Relaxed crystal structures

Dy2CO (C2/c), relaxed in r2SCAN:
{"group": "C2/c", "cell": {"a": 6.978, "b": 13.992, "c": 6.061, "beta": 124.93}, "sites": [["Dy", "8f", 0.2463, 0.0622, 0.2426], ["Dy", "8f", 0.25, 0.3127, 0.243], ["C", "4e", 0, 0.6869, 0.25], ["C", "4e", 0, 0.938, 0.25], ["O", "4e", 0, 0.1873, 0.25], ["O", "4e", 0, 0.4379, 0.25]]}

Dy2CO (I41/amd), relaxed in r2SCAN:
{"group": "I4_1/amd", "origin": 1, "cell": {"a": 4.928, "c": 9.953}, "sites": [["C", "4a", 0, 0, 0], ["O", "4b", 0, 0, 0.5], ["Dy", "8e", 0, 0, 0.2468]]}

Al4C2SeS (P3m1), relaxed in r2SCAN:
{"group": "P3m1", "cell": {"a": 3.536, "c": 12.178}, "sites": [["S", "1c", "2/3", "1/3", 0.1], ["Al", "1b", "1/3", "2/3", 0.1871], ["C", "1b", "1/3", "2/3", 0.3448], ["Al", "1c", "2/3", "1/3", 0.3718], ["Al", "1b", "1/3", "2/3", 0.5171], ["C", "1c", "2/3", "1/3", 0.5438], ["Al", "1c", "2/3", "1/3", 0.7017], ["Se", "1b", "1/3", "2/3", 0.8034]]}

NaC10NF14 (P-1), relaxed in r2SCAN:
{"group": "P-1", "cell": {"a": 6.954, "b": 9.941, "c": 10.668, "alpha": 63.46, "beta": 75.02, "gamma": 74.06}, "sites": [["Na", "2i", 0.1816, 0.0956, 0.4926], ["C", "2i", 0.0733, 0.7834, 0.769], ["C", "2i", 0.1297, 0.5674, 0.6911], ["C", "2i", 0.1903, 0.7711, 0.3259], ["C", "2i", 0.2076, 0.7152, 0.6616], ["C", "2i", 0.2761, 0.7667, 0.195], ["C", "2i", 0.2839, 0.8122, 0.4021], ["C", "2i", 0.4307, 0.6621, 0.6955], ["C", "2i", 0.4371, 0.1485, 0.7999], ["C", "2i", 0.4649, 0.8062, 0.1316], ["C", "2i", 0.4723, 0.8534, 0.3311], ["N", "2i", 0.1841, 0.834, 0.5251], ["F", "2i", 0.0028, 0.7377, 0.3802], ["F", "2i", 0.0786, 0.689, 0.9036], ["F", "2i", 0.0644, 0.3955, 0.3299], ["F", "2i", 0.1294, 0.9125, 0.7478], ["F", "2i", 0.1227, 0.1753, 0.2504], ["F", "2i", 0.1366, 0.4592, 0.8227], ["F", "2i", 0.1788, 0.7251, 0.1297], ["F", "2i", 0.2384, 0.5045, 0.601], ["F", "2i", 0.2582, 0.106, 0.8611], ["F", "2i", 0.4296, 0.0959, 0.6087], ["F", "2i", 0.4508, 0.556, 0.8262], ["F", "2i", 0.4504, 0.1974, -0.0058], ["F", "2i", 0.4463, 0.394, 0.3961], ["F", "2i", 0.5035, 0.7826, 0.6806]]}

NaC10NF14 (P-1), relaxed in r2SCAN:
{"group": "P-1", "cell": {"a": 11.253, "b": 11.917, "c": 5.093, "alpha": 84.88, "beta": 109.51, "gamma": 96.3}, "sites": [["Na", "2i", 0.7915, 0.9612, 0.6134], ["N", "2i", 0.8507, 0.1501, 0.773], ["C", "2i", 0.9573, 0.2176, 0.8009], ["C", "2i", 0.7451, 0.1935, 0.7786], ["C", "2i", 0.0018, 0.3217, 0.9037], ["C", "2i", 0.6898, 0.2909, 0.6756], ["C", "2i", 0.1307, 0.3629, 0.9071], ["C", "2i", 0.5691, 0.3015, 0.7232], ["C", "2i", 0.1821, 0.2529, 0.8661], ["C", "2i", 0.5388, 0.1814, 0.8465], ["C", "2i", 0.0636, 0.171, 0.7459], ["C", "2i", 0.6586, 0.1184, 0.8968], ["F", "2i", 0.939, 0.3851, 0.0045], ["F", "2i", 0.7352, 0.3742, 0.5376], ["F", "2i", 0.2028, 0.4092, 0.1486], ["F", "2i", 0.4749, 0.3294, 0.4868], ["F", "2i", 0.1357, 0.4418, 0.6987], ["F", "2i", 0.5774, 0.3806, 0.9067], ["F", "2i", 0.2528, 0.2082, 1.1206], ["F", "2i", 0.4372, 0.1263, 0.6599], ["F", "2i", 0.256, 0.2662, 0.7044], ["F", "2i", 0.5114, 0.1852, 1.0817], ["F", "2i", 0.0847, 0.0637, 0.8697], ["F", "2i", 0.6284, 0.0157, 0.7759], ["F", "2i", 0.0443, 0.1559, 0.4686], ["F", "2i", 0.713, 0.0907, 0.1766]]}
